Relaxed structures: PtSSe on Mo0.25W0.75S2

In the stack, the two sheets are strained by up to about 3% to share a cell.

The stack (Mo4Pt13S45Se13W12), relaxed in r2SCAN+rVV10:
87
Lattice="12.851 0 0 -6.4255 11.1293 0 0 0 23.1615" pbc="T T F"
S 0 1.858 7.014
S 3.213 1.855 7.019
S 6.426 1.859 7.013
S 9.638 1.855 7.019
S -1.604 4.635 7.012
S 1.603 4.635 7.013
S 4.822 4.635 7.014
S 8.028 4.636 7.013
S -3.214 7.423 7.011
S 0 7.419 7.015
S 3.213 7.422 7.012
S 6.425 7.42 7.019
S -4.817 10.201 7.013
S -1.609 10.201 7.01
S 1.61 10.2 7.012
S 4.816 10.2 7.014
Mo 0 0 8.563
Mo 6.428 0 8.558
W -1.601 2.786 8.564
W 1.6 2.785 8.564
W 4.826 2.786 8.564
W 8.027 2.786 8.564
Mo -3.214 5.566 8.559
W -0.001 5.556 8.56
Mo 3.212 5.563 8.561
W 6.425 5.558 8.564
W 1.613 8.349 8.56
W 4.812 8.35 8.564
W -4.814 8.352 8.562
W -1.613 8.351 8.558
W -3.212 11.123 8.561
W 3.214 11.122 8.563
S 0 1.858 10.113
S 3.216 1.855 10.112
S 6.429 1.857 10.111
S 9.638 1.855 10.113
S -1.608 4.639 10.108
S 1.601 4.635 10.11
S 4.821 4.635 10.115
S 8.028 4.639 10.113
S -3.213 7.427 10.104
S -0.003 7.418 10.099
S 3.21 7.417 10.11
S 6.425 7.421 10.113
S -4.814 10.203 10.11
S -1.604 10.201 10.102
S 1.61 10.196 10.106
S 4.817 10.199 10.113
Se 11.184 0.742 13.557
Se 1.792 1.596 13.558
Se 5.25 2.455 13.558
Se 8.712 3.309 13.558
Se -0.673 4.164 13.56
Se 2.786 5.022 13.559
Se 6.241 5.875 13.557
Se -3.15 6.729 13.564
Se 0.313 7.591 13.567
Se 3.771 8.448 13.559
Se 7.227 9.298 13.559
Se -2.165 10.157 13.565
Se 1.296 11.019 13.562
Pt 0.309 0.17 14.937
Pt 3.769 1.028 14.939
Pt 7.229 1.884 14.939
Pt 10.691 2.738 14.938
Pt 1.3 3.594 14.938
Pt 4.759 4.451 14.939
Pt 8.217 5.306 14.939
Pt -1.172 6.162 14.941
Pt 2.289 7.019 14.94
Pt 5.746 7.874 14.939
Pt -3.645 8.731 14.94
Pt -0.184 9.587 14.941
Pt 3.276 10.444 14.938
S 5.746 0.456 16.183
S 9.207 1.313 16.182
S -0.183 2.168 16.182
S 3.277 3.024 16.183
S 6.735 3.881 16.184
S -2.656 4.736 16.183
S 0.806 5.591 16.183
S 4.265 6.447 16.183
S 7.722 7.303 16.183
S -1.668 8.16 16.183
S 1.794 9.016 16.183
S 5.252 9.872 16.182
S -4.139 10.728 16.183
